Relaxed structures from a DFT study of SiHCl adsorbed on Ni-terminated δ-Ni2Si(100) (axes b < a < c)

They can include metastable forms and reference structures, such as a clean host or a free molecule. Learned potentials proposed many of the starting structures, and made any amorphous part.

A slab (ClHNi48Si25), relaxed in rev-vdW-DF2 with the first 32 atoms held:
75
Lattice="10.2355 0 0 -0.551 10.2207 0 0 0 22.5" pbc="T T F"
Ni 0.311 1.679 6
Ni 7.85 4.234 6
Ni 5.154 6.789 6
Ni 2.457 9.344 6
Ni 4.737 0.949 6.646
Ni 2.041 3.504 6.646
Ni 9.58 6.059 6.646
Ni 6.883 8.614 6.646
Si 9.008 0.055 6.872
Si 6.311 2.61 6.872
Si 3.615 5.165 6.872
Si 0.918 7.72 6.872
Si 2.542 1.332 7.232
Si -0.155 3.887 7.232
Si 7.384 6.443 7.232
Si 4.687 8.998 7.232
Ni 8.507 2.226 7.459
Ni 5.81 4.782 7.459
Ni 3.114 7.337 7.459
Ni 0.417 9.892 7.459
Ni 6.777 0.401 8.104
Ni 4.081 2.956 8.104
Ni 1.384 5.511 8.104
Ni 8.923 8.067 8.104
Ni 0.762 2.154 8.508
Ni 8.3 4.709 8.508
Ni 5.604 7.264 8.508
Ni 2.907 9.819 8.508
Ni 9.268 0.329 9.154
Ni 6.571 2.884 9.154
Ni 3.874 5.439 9.154
Ni 1.178 7.994 9.154
Si 4.991 1.224 9.344
Si 2.302 3.777 9.346
Si 9.843 6.329 9.342
Si 7.14 8.885 9.314
Si 8.733 2.47 9.787
Si 6.034 5.015 9.789
Si 3.337 7.574 9.787
Si 0.643 10.129 9.784
Ni 2.775 1.577 9.931
Ni 0.082 4.135 9.927
Ni 7.619 6.686 9.913
Ni 4.923 9.242 9.927
Ni 7.176 0.859 10.534
Ni 4.496 3.398 10.54
Ni 1.807 5.952 10.543
Ni 9.346 8.493 10.574
Ni 0.342 1.718 11.044
Ni 7.893 4.271 11.041
Ni 5.177 6.809 11.05
Ni 2.482 9.383 11.044
Ni 6.846 8.563 11.543
Ni 4.731 0.93 11.579
Ni 2.021 3.481 11.574
Ni 9.56 6.046 11.574
Si 8.972 0.041 12.018
Ni 5.787 4.738 12.228
Si 7.377 6.394 12.229
Ni 3.082 7.304 12.23
Si 4.625 8.991 12.236
Ni 0.397 9.861 12.243
Si 2.525 1.314 12.255
Ni 8.464 2.217 12.253
Si 6.231 2.522 12.314
Si -0.172 3.87 12.255
Si 3.551 5.092 12.283
Si 0.853 7.639 12.271
Ni 6.774 0.307 12.92
Ni 4.034 2.917 12.908
Ni 1.349 5.463 12.902
Ni 8.865 8.036 12.971
Si 7.064 8.837 14.046
H 8.656 8.519 14.49
Cl 6.078 7.696 15.489

A slab (ClHNi48Si25), relaxed in rev-vdW-DF2 with the first 32 atoms held:
75
Lattice="10.2355 0 0 -0.551 10.2207 0 0 0 22.5" pbc="T T F"
Ni 0.311 1.679 6
Ni 7.85 4.234 6
Ni 5.154 6.789 6
Ni 2.457 9.344 6
Ni 4.737 0.949 6.646
Ni 2.041 3.504 6.646
Ni 9.58 6.059 6.646
Ni 6.883 8.614 6.646
Si 9.008 0.055 6.872
Si 6.311 2.61 6.872
Si 3.615 5.165 6.872
Si 0.918 7.72 6.872
Si 2.542 1.332 7.232
Si -0.155 3.887 7.232
Si 7.384 6.443 7.232
Si 4.687 8.998 7.232
Ni 8.507 2.226 7.459
Ni 5.81 4.782 7.459
Ni 3.114 7.337 7.459
Ni 0.417 9.892 7.459
Ni 6.777 0.401 8.104
Ni 4.081 2.956 8.104
Ni 1.384 5.511 8.104
Ni 8.923 8.067 8.104
Ni 0.762 2.154 8.508
Ni 8.3 4.709 8.508
Ni 5.604 7.264 8.508
Ni 2.907 9.819 8.508
Ni 9.268 0.329 9.154
Ni 6.571 2.884 9.154
Ni 3.874 5.439 9.154
Ni 1.178 7.994 9.154
Si 4.998 1.222 9.343
Si 2.304 3.774 9.34
Si 9.838 6.329 9.311
Si 7.137 8.89 9.339
Si 8.731 2.462 9.792
Si 6.039 5.019 9.785
Si 3.339 7.575 9.782
Si 0.642 10.135 9.789
Ni 2.779 1.579 9.924
Ni 0.08 4.13 9.914
Ni 7.627 6.688 9.925
Ni 4.919 9.244 9.928
Ni 7.193 0.844 10.541
Ni 4.506 3.398 10.541
Ni 9.323 8.521 10.538
Ni 1.808 5.933 10.574
Ni 0.355 1.716 11.041
Ni 5.189 6.83 11.036
Ni 2.487 9.388 11.046
Ni 7.882 4.263 11.058
Ni 9.57 6.018 11.544
Ni 4.72 0.925 11.571
Ni 2.016 3.484 11.574
Ni 6.879 8.604 11.572
Si 0.887 7.708 12.04
Ni 8.487 2.187 12.231
Si -0.16 3.849 12.237
Ni 5.784 4.749 12.231
Si 3.555 5.079 12.225
Si 7.317 6.444 12.222
Ni 3.106 7.307 12.218
Ni 0.372 9.88 12.249
Si 2.527 1.313 12.256
Si 6.25 2.538 12.278
Si 4.677 8.984 12.255
Si 8.379 10.187 12.315
Ni 6.733 0.366 12.91
Ni 4.047 2.907 12.897
Ni 8.912 7.955 12.933
Ni 1.335 5.494 12.983
Si 9.566 6.146 14.036
H 8.818 5.095 14.796
Cl 1.21 6.093 15.205

A slab (ClHNi48Si25), relaxed in rev-vdW-DF2 with the first 32 atoms held:
75
Lattice="10.2355 0 0 -0.551 10.2207 0 0 0 22.5" pbc="T T F"
Ni 0.311 1.679 6
Ni 7.85 4.234 6
Ni 5.154 6.789 6
Ni 2.457 9.344 6
Ni 4.737 0.949 6.646
Ni 2.041 3.504 6.646
Ni 9.58 6.059 6.646
Ni 6.883 8.614 6.646
Si 9.008 0.055 6.872
Si 6.311 2.61 6.872
Si 3.615 5.165 6.872
Si 0.918 7.72 6.872
Si 2.542 1.332 7.232
Si -0.155 3.887 7.232
Si 7.384 6.443 7.232
Si 4.687 8.998 7.232
Ni 8.507 2.226 7.459
Ni 5.81 4.782 7.459
Ni 3.114 7.337 7.459
Ni 0.417 9.892 7.459
Ni 6.777 0.401 8.104
Ni 4.081 2.956 8.104
Ni 1.384 5.511 8.104
Ni 8.923 8.067 8.104
Ni 0.762 2.154 8.508
Ni 8.3 4.709 8.508
Ni 5.604 7.264 8.508
Ni 2.907 9.819 8.508
Ni 9.268 0.329 9.154
Ni 6.571 2.884 9.154
Ni 3.874 5.439 9.154
Ni 1.178 7.994 9.154
Si 4.982 1.213 9.258
Si 9.841 6.333 9.349
Si 7.152 8.88 9.345
Si 2.292 3.781 9.356
Si 8.743 2.462 9.784
Si 6.038 5.035 9.781
Si 3.339 7.572 9.793
Si 0.64 10.131 9.795
Ni 2.765 1.579 9.928
Ni 0.083 4.136 9.937
Ni 7.624 6.693 9.936
Ni 4.927 9.238 9.895
Ni 4.468 3.432 10.527
Ni 1.802 5.957 10.543
Ni 9.347 8.507 10.545
Ni 7.226 0.803 10.572
Ni 7.892 4.278 11.035
Ni 5.2 6.825 11.049
Ni 0.331 1.725 11.056
Ni 2.488 9.376 11.066
Ni 4.72 0.924 11.456
Ni 2.045 3.462 11.599
Ni 9.565 6.04 11.58
Ni 6.859 8.611 11.586
Si 6.297 2.607 11.847
Ni 3.097 7.292 12.229
Si 4.668 8.981 12.206
Ni 0.381 9.87 12.23
Si 2.541 1.302 12.269
Ni 8.481 2.207 12.28
Si -0.164 3.87 12.263
Ni 5.787 4.77 12.268
Si 3.546 5.067 12.3
Si 7.373 6.433 12.265
Si 0.86 7.653 12.28
Si 8.372 10.207 12.311
Ni 4.126 2.849 12.929
Ni 1.348 5.471 12.906
Ni 8.893 8.029 12.904
Ni 6.68 0.422 12.973
Si 5.729 2.059 14.221
H 6.259 0.463 14.497
Cl 6.546 2.873 15.949

A slab (ClHNi48Si25), relaxed in rev-vdW-DF2 with the first 32 atoms held:
75
Lattice="10.2355 0 0 -0.551 10.2207 0 0 0 22.5" pbc="T T F"
Ni 0.311 1.679 6
Ni 7.85 4.234 6
Ni 5.154 6.789 6
Ni 2.457 9.344 6
Ni 4.737 0.949 6.646
Ni 2.041 3.504 6.646
Ni 9.58 6.059 6.646
Ni 6.883 8.614 6.646
Si 9.008 0.055 6.872
Si 6.311 2.61 6.872
Si 3.615 5.165 6.872
Si 0.918 7.72 6.872
Si 2.542 1.332 7.232
Si -0.155 3.887 7.232
Si 7.384 6.443 7.232
Si 4.687 8.998 7.232
Ni 8.507 2.226 7.459
Ni 5.81 4.782 7.459
Ni 3.114 7.337 7.459
Ni 0.417 9.892 7.459
Ni 6.777 0.401 8.104
Ni 4.081 2.956 8.104
Ni 1.384 5.511 8.104
Ni 8.923 8.067 8.104
Ni 0.762 2.154 8.508
Ni 8.3 4.709 8.508
Ni 5.604 7.264 8.508
Ni 2.907 9.819 8.508
Ni 9.268 0.329 9.154
Ni 6.571 2.884 9.154
Ni 3.874 5.439 9.154
Ni 1.178 7.994 9.154
Si 4.976 1.201 9.237
Si 2.283 3.79 9.374
Si 9.842 6.336 9.384
Si 7.155 8.871 9.374
Si 8.761 2.474 9.757
Si 6.044 5.049 9.758
Si 3.348 7.569 9.804
Si 0.636 10.138 9.804
Ni 2.762 1.59 9.908
Ni 4.933 9.232 9.908
Ni 0.086 4.141 9.973
Ni 7.624 6.696 9.973
Ni 1.799 5.961 10.548
Ni 9.349 8.506 10.548
Ni 7.311 0.777 10.566
Ni 4.427 3.509 10.566
Ni 7.909 4.295 10.963
Ni 0.288 1.731 11.078
Ni 5.207 6.769 11.078
Ni 2.46 9.347 11.074
Ni 4.671 0.879 11.432
Si 6.25 2.545 11.592
Ni 2.059 3.458 11.639
Ni 9.562 6.041 11.623
Ni 6.836 8.63 11.639
Si 2.528 1.304 12.241
Ni 3.104 7.28 12.241
Si 4.66 8.983 12.241
Ni 0.361 9.879 12.241
Si 8.893 0.028 12.344
Si -0.146 3.868 12.322
Si 3.594 5.049 12.344
Si 7.364 6.45 12.322
Si 0.862 7.661 12.312
Ni 8.426 2.283 12.359
Ni 5.871 4.704 12.358
Ni 6.609 0.532 12.945
Ni 4.22 2.795 12.945
Ni 1.378 5.479 12.913
Ni 8.891 8.059 12.913
Si 7.076 3.418 13.781
Cl 5.598 1.857 14.739
H 7.594 3.964 15.081

A slab (ClHNi48Si25), relaxed in rev-vdW-DF2 with the first 32 atoms held:
75
Lattice="10.2355 0 0 -0.551 10.2207 0 0 0 22.5" pbc="T T F"
Ni 0.311 1.679 6
Ni 7.85 4.234 6
Ni 5.154 6.789 6
Ni 2.457 9.344 6
Ni 4.737 0.949 6.646
Ni 2.041 3.504 6.646
Ni 9.58 6.059 6.646
Ni 6.883 8.614 6.646
Si 9.008 0.055 6.872
Si 6.311 2.61 6.872
Si 3.615 5.165 6.872
Si 0.918 7.72 6.872
Si 2.542 1.332 7.232
Si -0.155 3.887 7.232
Si 7.384 6.443 7.232
Si 4.687 8.998 7.232
Ni 8.507 2.226 7.459
Ni 5.81 4.782 7.459
Ni 3.114 7.337 7.459
Ni 0.417 9.892 7.459
Ni 6.777 0.401 8.104
Ni 4.081 2.956 8.104
Ni 1.384 5.511 8.104
Ni 8.923 8.067 8.104
Ni 0.762 2.154 8.508
Ni 8.3 4.709 8.508
Ni 5.604 7.264 8.508
Ni 2.907 9.819 8.508
Ni 9.268 0.329 9.154
Ni 6.571 2.884 9.154
Ni 3.874 5.439 9.154
Ni 1.178 7.994 9.154
Si 4.999 1.222 9.348
Si 2.312 3.77 9.341
Si 9.824 6.329 9.275
Si 7.136 8.891 9.358
Si 8.732 2.462 9.792
Si 6.032 5.022 9.793
Si 3.348 7.571 9.785
Si 0.644 10.144 9.78
Ni 2.781 1.581 9.936
Ni 0.088 4.134 9.879
Ni 7.606 6.687 9.933
Ni 4.926 9.245 9.938
Ni 7.195 0.847 10.543
Ni 4.505 3.398 10.545
Ni 9.317 8.526 10.524
Ni 1.832 5.913 10.588
Ni 0.358 1.723 11.043
Ni 2.499 9.386 11.036
Ni 7.872 4.259 11.063
Ni 5.178 6.836 11.055
Ni 9.551 6.026 11.481
Ni 4.722 0.93 11.58
Ni 2.017 3.5 11.584
Ni 6.89 8.572 11.6
Si 0.894 7.697 11.883
Ni 8.49 2.176 12.233
Si -0.181 3.86 12.165
Ni 5.776 4.763 12.232
Ni 0.391 9.882 12.236
Si 2.531 1.321 12.266
Si 6.253 2.545 12.28
Si 3.532 5.098 12.293
Si 7.384 6.419 12.279
Ni 3.094 7.32 12.276
Si 4.682 8.983 12.263
Si 8.388 10.175 12.306
Ni 6.74 0.363 12.907
Ni 4.051 2.92 12.903
Ni 8.973 7.978 12.941
Ni 1.286 5.542 12.988
Si 0.369 7.342 14.296
Cl 0.56 5.32 15.169
H 1.305 8.038 15.236
